Relaxed structures: Fd-3m Si(111) on P41212 SiO2(101)

7 cells of Si(111) on 2 of SiO2(101), with [12-3] along [1-1-1]; the film is strained by −2.5% and −3.9% in the plane and +1.8% along its normal. The learned potential PET-MAD placed the film on the substrate, for up to three pairs of terminations. DFT then relaxed up to 6 Å on each side of the interface, with the rest of the substrate held and the rest of the film rigid, and the same atoms of each slab alone.

The strained slab of Fd-3m Si(111) alone (H7Si112), relaxed in r2SCAN+rVV10:
119
Lattice="4.9536 8.4577 0 -4.9536 8.4577 0 0 0 38.4" pbc="T T F"
Si -1.012 6.145 6.375
Si 2.719 7.514 6.453
Si 1.915 4.001 6.752
Si 0.504 7.757 6.937
Si -2.867 6.723 7.58
Si 3.873 9.062 7.662
Si 0.433 13.623 7.768
Si -1.501 2.78 7.932
Si -0.063 4.607 7.881
Si 3.127 5.676 7.858
Si -3.781 8.75 7.941
Si 1.178 11.498 7.933
Si -0.233 9.657 8.025
Si -2.402 10.604 8.063
Si -3.314 7.557 10.108
Si 3.722 9.959 10.143
Si -0.407 5.078 10.169
Si 3.058 6.25 10.156
Si 0.201 8.788 10.221
Si 0.931 12.376 10.212
Si -2.585 11.079 10.327
Si -2.546 5.512 10.999
Si 0.962 6.723 11.015
Si 4.463 7.888 11.005
Si 0.235 3.055 11.077
Si -1.885 9.067 11.13
Si 1.65 10.344 11.096
Si -1.18 12.731 11.087
Si 0.264 2.997 13.411
Si -2.566 5.413 13.411
Si 0.972 6.622 13.411
Si 4.51 7.83 13.411
Si -1.859 9.038 13.411
Si 1.68 10.246 13.411
Si -1.151 12.663 13.411
Si -1.851 3.394 14.253
Si 1.687 4.602 14.253
Si -1.143 7.019 14.253
Si 2.395 8.227 14.253
Si -3.974 9.435 14.253
Si -0.436 10.643 14.253
Si 0.272 14.268 14.253
Si -1.859 3.4 16.602
Si 1.68 4.608 16.602
Si -1.151 7.024 16.602
Si 2.387 8.232 16.602
Si -3.982 9.441 16.602
Si -0.443 10.649 16.602
Si 0.264 14.274 16.602
Si -0.436 5.005 17.444
Si 3.103 6.213 17.444
Si -3.266 7.421 17.444
Si 0.272 8.63 17.444
Si 3.81 9.838 17.444
Si -2.559 11.046 17.444
Si 0.98 12.254 17.444
Si -0.443 5.011 19.793
Si 3.095 6.219 19.793
Si -3.274 7.427 19.793
Si 0.264 8.635 19.793
Si 3.803 9.844 19.793
Si -2.566 11.052 19.793
Si 0.972 12.26 19.793
Si 0.272 2.991 20.635
Si -2.559 5.408 20.635
Si 0.98 6.616 20.635
Si 4.518 7.824 20.635
Si -1.851 9.032 20.635
Si 1.687 10.241 20.635
Si -1.143 12.657 20.635
Si 0.264 2.997 22.984
Si -2.566 5.413 22.984
Si 0.972 6.622 22.984
Si 4.51 7.83 22.984
Si -1.859 9.038 22.984
Si 1.68 10.246 22.984
Si -1.151 12.663 22.984
Si -1.851 3.394 23.826
Si 1.687 4.602 23.826
Si -1.143 7.019 23.826
Si 2.395 8.227 23.826
Si -3.974 9.435 23.826
Si -0.436 10.643 23.826
Si 0.272 14.268 23.826
Si -1.851 3.392 26.168
Si 1.688 4.6 26.168
Si -1.143 7.016 26.168
Si 2.395 8.225 26.168
Si -3.974 9.433 26.168
Si -0.436 10.641 26.168
Si 0.272 14.266 26.168
Si -0.427 4.998 27.006
Si 3.112 6.206 27.006
Si -3.257 7.414 27.006
Si 0.281 8.622 27.006
Si 3.819 9.831 27.006
Si -2.55 11.039 27.006
Si 0.989 12.247 27.006
Si -0.435 5 29.348
Si 3.104 6.208 29.348
Si -3.265 7.416 29.348
Si 0.273 8.624 29.348
Si 3.811 9.832 29.348
Si -2.558 11.041 29.348
Si 0.981 12.249 29.348
Si 0.282 2.98 30.163
Si -2.548 5.396 30.163
Si 0.99 6.605 30.163
Si 4.529 7.813 30.163
Si -1.841 9.021 30.163
Si 1.698 10.229 30.163
Si -1.133 12.646 30.163
H 0.285 2.981 31.656
H -2.545 5.397 31.656
H 0.993 6.606 31.656
H 4.531 7.814 31.656
H -1.838 9.022 31.656
H 1.701 10.23 31.656
H -1.13 12.647 31.656
